Relaxed structures from a DFT study of the Ta adatom on Si-terminated C40 TaSi2(10-10)

They can include metastable forms and reference structures, such as a clean host or a free molecule. Learned potentials proposed many of the starting structures, and made any amorphous part.

A slab (Si60Ta25), relaxed in r2SCAN with the first 36 atoms held:
85
Lattice="9.5532 -6.5569 0 9.5532 6.5569 0 0 0 24" pbc="T T F"
Si 2.388 1.093 6.5
Si 7.165 1.093 6.5
Si 11.941 1.093 6.5
Si 16.718 1.093 6.5
Si 6.03 -3.278 7.155
Si 10.806 -3.278 7.155
Si 3.523 -1.093 7.155
Si 8.3 -1.093 7.155
Si 13.076 -1.093 7.155
Si 6.03 3.279 7.155
Si 10.807 3.279 7.155
Si 8.3 5.464 7.155
Ta 9.553 -5.464 7.811
Ta 4.777 1.093 7.811
Ta 9.553 1.093 7.811
Ta 14.33 1.093 7.811
Si 8.3 -3.278 8.466
Si 13.076 -3.278 8.466
Si 6.03 -1.093 8.466
Si 10.806 -1.093 8.466
Si 15.583 -1.093 8.466
Si 8.3 3.279 8.466
Si 13.077 3.279 8.466
Si 10.806 5.464 8.466
Si 2.388 1.093 9.121
Si 7.165 1.093 9.121
Si 11.941 1.093 9.121
Si 16.718 1.093 9.121
Ta 5.971 -3.278 9.879
Ta 10.747 -3.278 9.879
Ta 3.583 -1.093 9.879
Ta 8.359 -1.093 9.879
Ta 13.136 -1.093 9.879
Ta 5.971 3.279 9.879
Ta 10.747 3.279 9.879
Ta 8.359 5.464 9.879
Si 9.555 -5.467 10.568
Si 4.783 1.089 10.555
Si 9.553 1.097 10.553
Si 14.336 1.096 10.555
Si 8.4 -3.279 11.303
Si 13.194 -3.274 11.3
Si 5.917 -1.116 11.32
Si 10.7 -1.1 11.304
Si 15.477 -1.106 11.306
Si 8.413 3.285 11.308
Si 13.198 3.284 11.319
Si 10.685 5.448 11.318
Ta 7.152 1.096 11.948
Ta 2.382 1.087 11.951
Ta 11.934 1.102 11.955
Ta 16.712 1.098 11.971
Si 10.679 -3.297 12.627
Si 3.645 -1.089 12.609
Si 8.424 -1.089 12.601
Si 13.201 -1.083 12.59
Si 8.422 5.468 12.613
Si 5.92 3.268 12.721
Si 10.692 3.266 12.743
Si 5.924 -3.291 12.765
Si 4.761 1.115 13.125
Si 9.544 1.078 13.143
Si 14.32 1.094 13.12
Si 9.537 -5.469 13.21
Ta 8.386 -3.275 14.022
Ta 13.087 -3.258 14.002
Ta 10.794 -1.131 14.012
Ta 15.543 -1.055 13.958
Ta 5.989 -1.025 13.987
Ta 8.323 3.249 13.989
Ta 13.118 3.245 14.012
Ta 10.765 5.525 14.027
Si 2.318 1.149 14.709
Si 11.877 1.111 14.743
Si 7.077 1.154 14.706
Si 16.804 1.041 14.763
Si 3.628 -1.05 15.302
Si 8.347 -0.985 15.32
Si 13.258 -0.982 15.297
Si 8.419 5.389 15.417
Si 10.651 -3.31 15.525
Si 4.737 1.097 15.636
Si 9.537 1.107 15.628
Si 14.387 1.137 15.571
Ta 9.554 -5.504 15.831

A slab (Si60Ta25), relaxed in r2SCAN with the first 36 atoms held:
85
Lattice="9.5532 -6.5569 0 9.5532 6.5569 0 0 0 24" pbc="T T F"
Si 2.388 1.093 6.5
Si 7.165 1.093 6.5
Si 11.941 1.093 6.5
Si 16.718 1.093 6.5
Si 6.03 -3.278 7.155
Si 10.806 -3.278 7.155
Si 3.523 -1.093 7.155
Si 8.3 -1.093 7.155
Si 13.076 -1.093 7.155
Si 6.03 3.279 7.155
Si 10.807 3.279 7.155
Si 8.3 5.464 7.155
Ta 9.553 -5.464 7.811
Ta 4.777 1.093 7.811
Ta 9.553 1.093 7.811
Ta 14.33 1.093 7.811
Si 8.3 -3.278 8.466
Si 13.076 -3.278 8.466
Si 6.03 -1.093 8.466
Si 10.806 -1.093 8.466
Si 15.583 -1.093 8.466
Si 8.3 3.279 8.466
Si 13.077 3.279 8.466
Si 10.806 5.464 8.466
Si 2.388 1.093 9.121
Si 7.165 1.093 9.121
Si 11.941 1.093 9.121
Si 16.718 1.093 9.121
Ta 5.971 -3.278 9.879
Ta 10.747 -3.278 9.879
Ta 3.583 -1.093 9.879
Ta 8.359 -1.093 9.879
Ta 13.136 -1.093 9.879
Ta 5.971 3.279 9.879
Ta 10.747 3.279 9.879
Ta 8.359 5.464 9.879
Si 9.552 1.094 10.547
Si 9.565 -5.466 10.593
Si 4.778 1.087 10.566
Si 14.337 1.095 10.56
Si 8.404 -3.279 11.314
Si 13.191 -3.285 11.259
Si 5.909 -1.117 11.321
Si 10.685 -1.097 11.303
Si 15.475 -1.102 11.306
Si 8.417 3.286 11.304
Si 13.195 3.282 11.312
Si 10.708 5.447 11.326
Ta 7.153 1.09 11.933
Ta 11.929 1.106 11.948
Ta 2.381 1.106 11.989
Ta 16.723 1.089 11.98
Si 3.621 -1.09 12.63
Si 8.414 -1.092 12.591
Si 13.184 -1.069 12.573
Si 8.446 5.472 12.622
Si 5.903 -3.304 12.749
Si 10.693 -3.278 12.699
Si 5.94 3.263 12.699
Si 10.686 3.262 12.748
Si 9.535 1.082 13.129
Si 14.315 1.071 13.144
Si 9.606 -5.457 13.226
Si 4.72 1.088 13.162
Ta 13.145 -3.207 13.899
Ta 8.336 -3.277 14.016
Ta 6.007 -1.067 13.994
Ta 10.757 -1.083 14.02
Ta 15.533 -1.06 13.975
Ta 8.312 3.215 13.981
Ta 13.095 3.221 13.99
Ta 10.764 5.477 14.025
Si 7.085 1.119 14.701
Si 11.867 1.106 14.716
Si 16.707 1.096 14.763
Ta 2.342 1.321 15.228
Si 3.546 -1.099 15.262
Si 8.371 -1.022 15.302
Si 8.312 5.389 15.33
Si 13.171 -1.041 15.389
Si 4.828 0.932 15.648
Si 9.515 1.116 15.624
Si 14.336 1.118 15.622
Si 9.461 -5.723 15.738
Si 11.551 -2.738 15.96

A slab (Si60Ta25), relaxed in r2SCAN with the first 36 atoms held:
85
Lattice="9.5532 -6.5569 0 9.5532 6.5569 0 0 0 24" pbc="T T F"
Si 2.388 1.093 6.5
Si 7.165 1.093 6.5
Si 11.941 1.093 6.5
Si 16.718 1.093 6.5
Si 6.03 -3.278 7.155
Si 10.806 -3.278 7.155
Si 3.523 -1.093 7.155
Si 8.3 -1.093 7.155
Si 13.076 -1.093 7.155
Si 6.03 3.279 7.155
Si 10.807 3.279 7.155
Si 8.3 5.464 7.155
Ta 9.553 -5.464 7.811
Ta 4.777 1.093 7.811
Ta 9.553 1.093 7.811
Ta 14.33 1.093 7.811
Si 8.3 -3.278 8.466
Si 13.076 -3.278 8.466
Si 6.03 -1.093 8.466
Si 10.806 -1.093 8.466
Si 15.583 -1.093 8.466
Si 8.3 3.279 8.466
Si 13.077 3.279 8.466
Si 10.806 5.464 8.466
Si 2.388 1.093 9.121
Si 7.165 1.093 9.121
Si 11.941 1.093 9.121
Si 16.718 1.093 9.121
Ta 5.971 -3.278 9.879
Ta 10.747 -3.278 9.879
Ta 3.583 -1.093 9.879
Ta 8.359 -1.093 9.879
Ta 13.136 -1.093 9.879
Ta 5.971 3.279 9.879
Ta 10.747 3.279 9.879
Ta 8.359 5.464 9.879
Si 9.565 -5.468 10.543
Si 9.553 1.095 10.549
Si 4.782 1.09 10.598
Si 14.322 1.1 10.565
Si 8.429 -3.28 11.315
Si 13.181 -3.283 11.285
Si 5.922 -1.116 11.337
Si 10.687 -1.108 11.283
Si 15.465 -1.09 11.304
Si 8.415 3.286 11.303
Si 13.198 3.285 11.321
Si 10.701 5.454 11.313
Ta 7.16 1.092 11.941
Ta 11.926 1.114 11.948
Ta 16.706 1.089 11.945
Ta 2.399 1.088 11.962
Si 3.674 -1.085 12.618
Si 8.418 -1.096 12.622
Si 13.174 -1.081 12.609
Si 5.911 3.265 12.599
Si 8.413 5.468 12.622
Si 10.707 -3.297 12.729
Si 5.924 -3.318 12.77
Si 10.714 3.294 12.75
Si 9.537 -5.474 13.078
Si 14.31 1.064 13.143
Si 9.523 1.16 13.095
Si 4.791 1.075 13.313
Ta 10.74 -0.983 13.925
Ta 13.133 -3.251 14.007
Ta 6.044 -1.094 14.032
Ta 15.543 -1.112 14.026
Ta 13.103 3.237 13.999
Ta 8.285 3.275 14.024
Ta 10.793 5.554 13.994
Ta 8.407 -3.345 14.053
Si 7.09 1.076 14.71
Si 11.841 1.156 14.734
Si 2.473 1.14 14.797
Si 16.651 1.104 14.757
Si 3.695 -1.046 15.197
Si 5.84 3.084 15.18
Si 8.476 5.576 15.331
Si 9.619 -5.37 15.541
Si 8.553 -1.133 15.47
Ta 10.872 -3.014 15.646
Si 12.885 -1.098 15.562
Si 14.268 0.983 15.617
Si 9.515 1.098 15.593

A slab (Si60Ta25), relaxed in r2SCAN with the first 36 atoms held:
85
Lattice="9.5532 -6.5569 0 9.5532 6.5569 0 0 0 24" pbc="T T F"
Si 2.388 1.093 6.5
Si 7.165 1.093 6.5
Si 11.941 1.093 6.5
Si 16.718 1.093 6.5
Si 6.03 -3.278 7.155
Si 10.806 -3.278 7.155
Si 3.523 -1.093 7.155
Si 8.3 -1.093 7.155
Si 13.076 -1.093 7.155
Si 6.03 3.279 7.155
Si 10.807 3.279 7.155
Si 8.3 5.464 7.155
Ta 9.553 -5.464 7.811
Ta 4.777 1.093 7.811
Ta 9.553 1.093 7.811
Ta 14.33 1.093 7.811
Si 8.3 -3.278 8.466
Si 13.076 -3.278 8.466
Si 6.03 -1.093 8.466
Si 10.806 -1.093 8.466
Si 15.583 -1.093 8.466
Si 8.3 3.279 8.466
Si 13.077 3.279 8.466
Si 10.806 5.464 8.466
Si 2.388 1.093 9.121
Si 7.165 1.093 9.121
Si 11.941 1.093 9.121
Si 16.718 1.093 9.121
Ta 5.971 -3.278 9.879
Ta 10.747 -3.278 9.879
Ta 3.583 -1.093 9.879
Ta 8.359 -1.093 9.879
Ta 13.136 -1.093 9.879
Ta 5.971 3.279 9.879
Ta 10.747 3.279 9.879
Ta 8.359 5.464 9.879
Si 9.558 -5.466 10.546
Si 4.786 1.09 10.551
Si 9.553 1.097 10.553
Si 14.328 1.093 10.564
Si 8.419 -3.274 11.317
Si 13.19 -3.272 11.286
Si 5.923 -1.119 11.323
Si 10.693 -1.105 11.287
Si 15.464 -1.108 11.322
Si 8.412 3.29 11.313
Si 13.201 3.286 11.319
Si 10.697 5.449 11.313
Ta 11.931 1.117 11.946
Ta 16.696 1.089 11.945
Ta 2.388 1.098 11.951
Ta 7.156 1.089 11.951
Si 3.649 -1.09 12.607
Si 8.425 -1.092 12.619
Si 13.178 -1.092 12.603
Si 8.414 5.479 12.611
Si 10.705 -3.294 12.727
Si 5.951 3.269 12.733
Si 5.923 -3.297 12.771
Si 10.7 3.289 12.755
Si 9.523 -5.471 13.085
Si 4.78 1.083 13.131
Si 9.527 1.141 13.111
Si 14.305 1.085 13.146
Ta 10.767 -1.004 13.942
Ta 13.121 -3.313 13.995
Ta 15.515 -1.063 14.016
Ta 6.016 -1.033 14.005
Ta 8.336 3.277 14.015
Ta 13.111 3.263 14.01
Ta 10.773 5.541 14.002
Ta 8.407 -3.324 14.059
Si 7.118 1.145 14.712
Si 11.886 1.136 14.725
Si 16.645 1.121 14.732
Si 2.324 1.157 14.713
Si 3.637 -1.046 15.318
Si 8.382 5.531 15.327
Si 8.486 -1.049 15.382
Si 13.022 -1.161 15.493
Si 9.544 -5.378 15.583
Ta 10.887 -3.049 15.64
Si 14.283 1.014 15.634
Si 4.784 1.08 15.632
Si 9.557 1.135 15.596

A slab (Si60Ta25), relaxed in r2SCAN with the first 36 atoms held:
85
Lattice="9.5532 -6.5569 0 9.5532 6.5569 0 0 0 24" pbc="T T F"
Si 2.388 1.093 6.5
Si 7.165 1.093 6.5
Si 11.941 1.093 6.5
Si 16.718 1.093 6.5
Si 6.03 -3.278 7.155
Si 10.806 -3.278 7.155
Si 3.523 -1.093 7.155
Si 8.3 -1.093 7.155
Si 13.076 -1.093 7.155
Si 6.03 3.279 7.155
Si 10.807 3.279 7.155
Si 8.3 5.464 7.155
Ta 9.553 -5.464 7.811
Ta 4.777 1.093 7.811
Ta 9.553 1.093 7.811
Ta 14.33 1.093 7.811
Si 8.3 -3.278 8.466
Si 13.076 -3.278 8.466
Si 6.03 -1.093 8.466
Si 10.806 -1.093 8.466
Si 15.583 -1.093 8.466
Si 8.3 3.279 8.466
Si 13.077 3.279 8.466
Si 10.806 5.464 8.466
Si 2.388 1.093 9.121
Si 7.165 1.093 9.121
Si 11.941 1.093 9.121
Si 16.718 1.093 9.121
Ta 5.971 -3.278 9.879
Ta 10.747 -3.278 9.879
Ta 3.583 -1.093 9.879
Ta 8.359 -1.093 9.879
Ta 13.136 -1.093 9.879
Ta 5.971 3.279 9.879
Ta 10.747 3.279 9.879
Ta 8.359 5.464 9.879
Si 9.567 -5.471 10.562
Si 4.776 1.1 10.612
Si 9.55 1.101 10.553
Si 14.334 1.093 10.553
Si 8.419 -3.282 11.287
Si 13.188 -3.277 11.308
Si 5.918 -1.096 11.318
Si 10.69 -1.103 11.305
Si 15.478 -1.11 11.302
Si 8.401 3.287 11.304
Si 13.184 3.278 11.305
Si 10.701 5.453 11.312
Ta 7.161 1.096 11.929
Ta 16.718 1.078 11.949
Ta 2.378 1.097 11.964
Ta 11.931 1.094 11.97
Si 3.675 -1.066 12.598
Si 8.432 -1.067 12.597
Si 13.21 -1.09 12.591
Si 8.445 5.455 12.6
Si 5.896 -3.283 12.703
Si 10.667 -3.293 12.714
Si 10.678 3.262 12.724
Si 5.888 3.234 12.761
Si 9.518 1.099 13.136
Si 14.335 1.107 13.135
Si 9.56 -5.473 13.174
Si 4.738 1.119 13.325
Ta 15.579 -1.054 13.948
Ta 8.278 -3.289 13.954
Ta 6.021 -1.049 13.999
Ta 10.847 -1.042 14.012
Ta 8.288 3.237 13.993
Ta 13.094 3.266 13.971
Ta 10.769 5.48 13.992
Ta 13.029 -3.204 14.07
Si 16.709 1.082 14.726
Si 6.987 1.158 14.678
Si 2.485 1.065 14.756
Si 11.831 1.207 14.75
Si 3.679 -1.054 15.201
Si 8.466 -1.114 15.35
Si 13.368 -0.739 15.345
Si 8.346 5.379 15.393
Ta 10.464 -3.446 15.536
Si 9.513 1.073 15.614
Si 14.426 1.372 15.605
Si 9.601 -5.826 15.733
Si 12.075 -2.021 16.594

A slab (Si60Ta25), relaxed in r2SCAN with the first 36 atoms held:
85
Lattice="9.5532 -6.5569 0 9.5532 6.5569 0 0 0 24" pbc="T T F"
Si 2.388 1.093 6.5
Si 7.165 1.093 6.5
Si 11.941 1.093 6.5
Si 16.718 1.093 6.5
Si 6.03 -3.278 7.155
Si 10.806 -3.278 7.155
Si 3.523 -1.093 7.155
Si 8.3 -1.093 7.155
Si 13.076 -1.093 7.155
Si 6.03 3.279 7.155
Si 10.807 3.279 7.155
Si 8.3 5.464 7.155
Ta 9.553 -5.464 7.811
Ta 4.777 1.093 7.811
Ta 9.553 1.093 7.811
Ta 14.33 1.093 7.811
Si 8.3 -3.278 8.466
Si 13.076 -3.278 8.466
Si 6.03 -1.093 8.466
Si 10.806 -1.093 8.466
Si 15.583 -1.093 8.466
Si 8.3 3.279 8.466
Si 13.077 3.279 8.466
Si 10.806 5.464 8.466
Si 2.388 1.093 9.121
Si 7.165 1.093 9.121
Si 11.941 1.093 9.121
Si 16.718 1.093 9.121
Ta 5.971 -3.278 9.879
Ta 10.747 -3.278 9.879
Ta 3.583 -1.093 9.879
Ta 8.359 -1.093 9.879
Ta 13.136 -1.093 9.879
Ta 5.971 3.279 9.879
Ta 10.747 3.279 9.879
Ta 8.359 5.464 9.879
Si 9.556 -5.463 10.578
Si 4.781 1.09 10.555
Si 9.556 1.095 10.551
Si 14.338 1.094 10.556
Si 8.413 -3.277 11.313
Si 13.189 -3.272 11.304
Si 5.913 -1.115 11.329
Si 10.7 -1.108 11.309
Si 15.482 -1.111 11.307
Si 8.412 3.29 11.313
Si 13.197 3.286 11.313
Si 10.695 5.455 11.306
Ta 7.157 1.092 11.938
Ta 11.925 1.099 11.949
Ta 2.379 1.089 11.972
Ta 16.704 1.097 11.967
Si 3.638 -1.09 12.612
Si 8.42 -1.086 12.593
Si 13.198 -1.076 12.58
Si 8.43 5.48 12.603
Si 10.685 -3.29 12.719
Si 5.927 3.263 12.712
Si 10.69 3.268 12.728
Si 5.919 -3.286 12.761
Si 4.769 1.103 13.127
Si 9.53 1.095 13.14
Si 14.313 1.086 13.129
Si 9.546 -5.458 13.261
Ta 8.345 -3.286 14.012
Ta 13.128 -3.263 13.982
Ta 15.534 -1.065 13.963
Ta 5.981 -1.029 14.015
Ta 10.781 -1.05 13.974
Ta 8.326 3.289 13.997
Ta 13.115 3.253 13.986
Ta 10.781 5.498 14.017
Si 11.891 1.134 14.729
Si 7.111 1.156 14.707
Si 2.195 1.292 14.711
Si 16.745 1.035 14.76
Si 8.406 -1.036 15.297
Si 13.182 -1.04 15.306
Si 3.626 -1.127 15.43
Si 8.401 5.488 15.405
Si 4.777 1.138 15.572
Si 9.545 1.091 15.637
Si 14.346 1.068 15.595
Ta 9.531 -5.407 15.861
Si 1.871 -0.25 16.651

A slab (Si60Ta25), relaxed in r2SCAN with the first 36 atoms held:
85
Lattice="9.5532 -6.5569 0 9.5532 6.5569 0 0 0 24" pbc="T T F"
Si 2.388 1.093 6.5
Si 7.165 1.093 6.5
Si 11.941 1.093 6.5
Si 16.718 1.093 6.5
Si 6.03 -3.278 7.155
Si 10.806 -3.278 7.155
Si 3.523 -1.093 7.155
Si 8.3 -1.093 7.155
Si 13.076 -1.093 7.155
Si 6.03 3.279 7.155
Si 10.807 3.279 7.155
Si 8.3 5.464 7.155
Ta 9.553 -5.464 7.811
Ta 4.777 1.093 7.811
Ta 9.553 1.093 7.811
Ta 14.33 1.093 7.811
Si 8.3 -3.278 8.466
Si 13.076 -3.278 8.466
Si 6.03 -1.093 8.466
Si 10.806 -1.093 8.466
Si 15.583 -1.093 8.466
Si 8.3 3.279 8.466
Si 13.077 3.279 8.466
Si 10.806 5.464 8.466
Si 2.388 1.093 9.121
Si 7.165 1.093 9.121
Si 11.941 1.093 9.121
Si 16.718 1.093 9.121
Ta 5.971 -3.278 9.879
Ta 10.747 -3.278 9.879
Ta 3.583 -1.093 9.879
Ta 8.359 -1.093 9.879
Ta 13.136 -1.093 9.879
Ta 5.971 3.279 9.879
Ta 10.747 3.279 9.879
Ta 8.359 5.464 9.879
Si 14.328 1.094 10.537
Si 9.569 -5.466 10.573
Si 4.764 1.091 10.593
Si 9.548 1.105 10.552
Si 8.404 -3.284 11.281
Si 13.182 -3.276 11.317
Si 5.923 -1.104 11.292
Si 10.697 -1.077 11.293
Si 15.465 -1.112 11.312
Si 8.425 3.281 11.306
Si 13.187 3.279 11.293
Si 10.705 5.449 11.327
Ta 7.163 1.105 11.942
Ta 11.93 1.107 11.946
Ta 16.7 1.084 11.938
Ta 2.386 1.078 12.059
Si 10.659 -3.234 12.585
Si 3.674 -1.125 12.638
Si 8.444 -1.058 12.569
Si 13.188 -1.082 12.601
Si 8.408 5.431 12.596
Si 5.862 -3.311 12.677
Si 5.919 3.272 12.762
Si 10.694 3.286 12.773
Si 9.432 -5.571 13.107
Si 9.556 1.092 13.144
Si 14.325 1.069 13.103
Si 4.804 1.091 13.159
Ta 8.258 -3.195 13.958
Ta 13.079 -3.246 13.997
Ta 6.056 -1.074 13.951
Ta 15.565 -1.022 13.988
Ta 8.327 3.245 14.002
Ta 13.117 3.172 13.982
Ta 10.845 5.547 14.017
Ta 10.768 -1.132 14.062
Si 11.854 1.086 14.749
Si 7.057 1.16 14.677
Si 16.832 1.129 14.802
Si 2.92 0.865 14.896
Ta 10.469 -4.324 14.957
Si 8.473 5.536 15.196
Si 13.22 -1.015 15.309
Si 3.802 -1.326 15.428
Si 8.335 -0.899 15.432
Si 14.377 1.115 15.537
Si 9.506 1.24 15.608
Si 5.038 0.643 15.979
Si 9.758 -2.402 16.329

A slab (Si60Ta25), relaxed in r2SCAN with the first 36 atoms held:
85
Lattice="9.5532 -6.5569 0 9.5532 6.5569 0 0 0 24" pbc="T T F"
Si 2.388 1.093 6.5
Si 7.165 1.093 6.5
Si 11.941 1.093 6.5
Si 16.718 1.093 6.5
Si 6.03 -3.278 7.155
Si 10.806 -3.278 7.155
Si 3.523 -1.093 7.155
Si 8.3 -1.093 7.155
Si 13.076 -1.093 7.155
Si 6.03 3.279 7.155
Si 10.807 3.279 7.155
Si 8.3 5.464 7.155
Ta 9.553 -5.464 7.811
Ta 4.777 1.093 7.811
Ta 9.553 1.093 7.811
Ta 14.33 1.093 7.811
Si 8.3 -3.278 8.466
Si 13.076 -3.278 8.466
Si 6.03 -1.093 8.466
Si 10.806 -1.093 8.466
Si 15.583 -1.093 8.466
Si 8.3 3.279 8.466
Si 13.077 3.279 8.466
Si 10.806 5.464 8.466
Si 2.388 1.093 9.121
Si 7.165 1.093 9.121
Si 11.941 1.093 9.121
Si 16.718 1.093 9.121
Ta 5.971 -3.278 9.879
Ta 10.747 -3.278 9.879
Ta 3.583 -1.093 9.879
Ta 8.359 -1.093 9.879
Ta 13.136 -1.093 9.879
Ta 5.971 3.279 9.879
Ta 10.747 3.279 9.879
Ta 8.359 5.464 9.879
Si 9.551 1.098 10.546
Si 9.559 -5.466 10.607
Si 4.778 1.094 10.558
Si 14.335 1.092 10.56
Si 8.415 -3.283 11.31
Si 13.187 -3.27 11.297
Si 5.917 -1.117 11.319
Si 10.694 -1.099 11.273
Si 15.47 -1.113 11.327
Si 8.406 3.289 11.31
Si 13.198 3.29 11.319
Si 10.7 5.454 11.329
Ta 11.939 1.121 11.925
Ta 2.383 1.107 11.97
Ta 7.149 1.087 11.962
Ta 16.705 1.08 11.963
Si 3.646 -1.081 12.609
Si 8.432 -1.075 12.599
Si 13.178 -1.093 12.611
Si 8.442 5.482 12.617
Si 5.915 -3.304 12.736
Si 10.673 -3.301 12.745
Si 5.926 3.263 12.734
Si 10.699 3.275 12.744
Si 4.767 1.08 13.144
Si 9.536 1.134 13.097
Si 14.315 1.082 13.138
Si 9.527 -5.454 13.273
Ta 10.773 -0.987 13.907
Ta 13.104 -3.313 13.992
Ta 8.325 -3.249 14.035
Ta 6.031 -1.054 13.991
Ta 15.509 -1.062 14.005
Ta 8.31 3.234 13.985
Ta 13.133 3.257 14.008
Ta 10.796 5.502 14.012
Si 11.911 1.142 14.723
Si 16.831 1.042 14.788
Si 7.081 1.133 14.753
Si 2.113 1.226 14.754
Si 8.428 5.474 15.205
Si 3.642 -1.03 15.285
Si 13.031 -1.146 15.476
Si 8.619 -0.986 15.522
Si 14.339 1.004 15.587
Si 4.741 1.104 15.605
Si 9.59 1.243 15.564
Ta 10.766 -2.936 15.683
Si 8.456 -2.964 16.736

A slab (Si60Ta25), relaxed in r2SCAN with the first 36 atoms held:
85
Lattice="9.5532 -6.5569 0 9.5532 6.5569 0 0 0 24" pbc="T T F"
Si 2.388 1.093 6.5
Si 7.165 1.093 6.5
Si 11.941 1.093 6.5
Si 16.718 1.093 6.5
Si 6.03 -3.278 7.155
Si 10.806 -3.278 7.155
Si 3.523 -1.093 7.155
Si 8.3 -1.093 7.155
Si 13.076 -1.093 7.155
Si 6.03 3.279 7.155
Si 10.807 3.279 7.155
Si 8.3 5.464 7.155
Ta 9.553 -5.464 7.811
Ta 4.777 1.093 7.811
Ta 9.553 1.093 7.811
Ta 14.33 1.093 7.811
Si 8.3 -3.278 8.466
Si 13.076 -3.278 8.466
Si 6.03 -1.093 8.466
Si 10.806 -1.093 8.466
Si 15.583 -1.093 8.466
Si 8.3 3.279 8.466
Si 13.077 3.279 8.466
Si 10.806 5.464 8.466
Si 2.388 1.093 9.121
Si 7.165 1.093 9.121
Si 11.941 1.093 9.121
Si 16.718 1.093 9.121
Ta 5.971 -3.278 9.879
Ta 10.747 -3.278 9.879
Ta 3.583 -1.093 9.879
Ta 8.359 -1.093 9.879
Ta 13.136 -1.093 9.879
Ta 5.971 3.279 9.879
Ta 10.747 3.279 9.879
Ta 8.359 5.464 9.879
Si 9.558 -5.466 10.548
Si 4.785 1.094 10.56
Si 9.55 1.1 10.564
Si 14.335 1.091 10.56
Si 8.412 -3.277 11.299
Si 13.194 -3.275 11.316
Si 5.926 -1.111 11.317
Si 10.693 -1.092 11.259
Si 15.47 -1.116 11.332
Si 8.415 3.279 11.308
Si 13.189 3.28 11.306
Si 10.698 5.446 11.312
Ta 16.712 1.091 11.936
Ta 2.381 1.085 11.955
Ta 7.149 1.091 11.965
Ta 11.927 1.103 11.98
Si 3.661 -1.086 12.595
Si 8.434 -1.091 12.604
Si 13.204 -1.089 12.603
Si 8.427 5.471 12.595
Si 5.924 -3.299 12.732
Si 10.687 -3.311 12.696
Si 10.698 3.279 12.743
Si 5.911 3.272 12.767
Si 9.539 -5.472 13.131
Si 9.541 1.104 13.122
Si 14.319 1.098 13.139
Si 4.759 1.095 13.153
Ta 10.798 -1.078 13.939
Ta 8.336 -3.291 13.991
Ta 13.1 -3.276 14.004
Ta 6.04 -1.071 13.989
Ta 15.505 -1.033 14.031
Ta 8.343 3.258 14.026
Ta 13.125 3.271 13.995
Ta 10.797 5.515 13.99
Si 2.348 1.136 14.719
Si 7.109 1.092 14.739
Si 16.663 1.144 14.695
Si 11.903 1.161 14.784
Si 3.659 -1.042 15.292
Si 8.38 5.541 15.271
Si 8.487 -1.07 15.479
Si 9.545 -5.469 15.624
Si 13.161 -1.101 15.616
Si 4.781 1.099 15.646
Si 14.345 1.103 15.617
Si 9.418 1.575 15.669
Ta 10.775 -0.373 16.43

A slab (Si60Ta25), relaxed in r2SCAN with the first 36 atoms held:
85
Lattice="9.5532 -6.5569 0 9.5532 6.5569 0 0 0 24" pbc="T T F"
Si 2.388 1.093 6.5
Si 7.165 1.093 6.5
Si 11.941 1.093 6.5
Si 16.718 1.093 6.5
Si 6.03 -3.278 7.155
Si 10.806 -3.278 7.155
Si 3.523 -1.093 7.155
Si 8.3 -1.093 7.155
Si 13.076 -1.093 7.155
Si 6.03 3.279 7.155
Si 10.807 3.279 7.155
Si 8.3 5.464 7.155
Ta 9.553 -5.464 7.811
Ta 4.777 1.093 7.811
Ta 9.553 1.093 7.811
Ta 14.33 1.093 7.811
Si 8.3 -3.278 8.466
Si 13.076 -3.278 8.466
Si 6.03 -1.093 8.466
Si 10.806 -1.093 8.466
Si 15.583 -1.093 8.466
Si 8.3 3.279 8.466
Si 13.077 3.279 8.466
Si 10.806 5.464 8.466
Si 2.388 1.093 9.121
Si 7.165 1.093 9.121
Si 11.941 1.093 9.121
Si 16.718 1.093 9.121
Ta 5.971 -3.278 9.879
Ta 10.747 -3.278 9.879
Ta 3.583 -1.093 9.879
Ta 8.359 -1.093 9.879
Ta 13.136 -1.093 9.879
Ta 5.971 3.279 9.879
Ta 10.747 3.279 9.879
Ta 8.359 5.464 9.879
Si 9.57 -5.471 10.536
Si 9.55 1.103 10.549
Si 4.772 1.099 10.615
Si 14.324 1.093 10.56
Si 8.425 -3.27 11.309
Si 13.182 -3.272 11.312
Si 5.92 -1.106 11.332
Si 10.687 -1.1 11.276
Si 15.465 -1.111 11.313
Si 8.41 3.296 11.313
Si 13.19 3.279 11.325
Si 10.705 5.447 11.314
Ta 7.15 1.106 11.911
Ta 16.715 1.089 11.915
Ta 2.389 1.09 11.973
Ta 11.93 1.1 11.999
Si 3.677 -1.085 12.627
Si 8.402 -1.066 12.604
Si 13.191 -1.085 12.631
Si 8.441 5.478 12.602
Si 5.917 -3.303 12.746
Si 10.702 -3.292 12.698
Si 5.906 3.244 12.765
Si 10.698 3.287 12.757
Si 9.545 -5.462 13.071
Si 9.495 1.145 13.111
Si 14.346 1.067 13.14
Si 4.755 1.104 13.321
Ta 10.731 -1.009 13.91
Ta 8.391 -3.301 14.009
Ta 13.062 -3.224 14.026
Ta 6.033 -1.058 14.02
Ta 15.589 -1.063 14.022
Ta 13.1 3.206 14.014
Ta 8.295 3.272 14.001
Ta 10.789 5.551 13.987
Si 16.7 1.138 14.661
Si 6.972 1.19 14.673
Si 2.479 1.126 14.807
Si 11.815 1.106 14.827
Si 3.688 -1.085 15.208
Si 8.433 5.516 15.313
Si 8.438 -1.049 15.374
Si 9.565 -5.487 15.541
Ta 10.717 -3.12 15.615
Si 9.469 1.136 15.56
Si 14.467 1.211 15.588
Si 12.387 -1.293 15.895
Si 14.574 -0.972 16.496
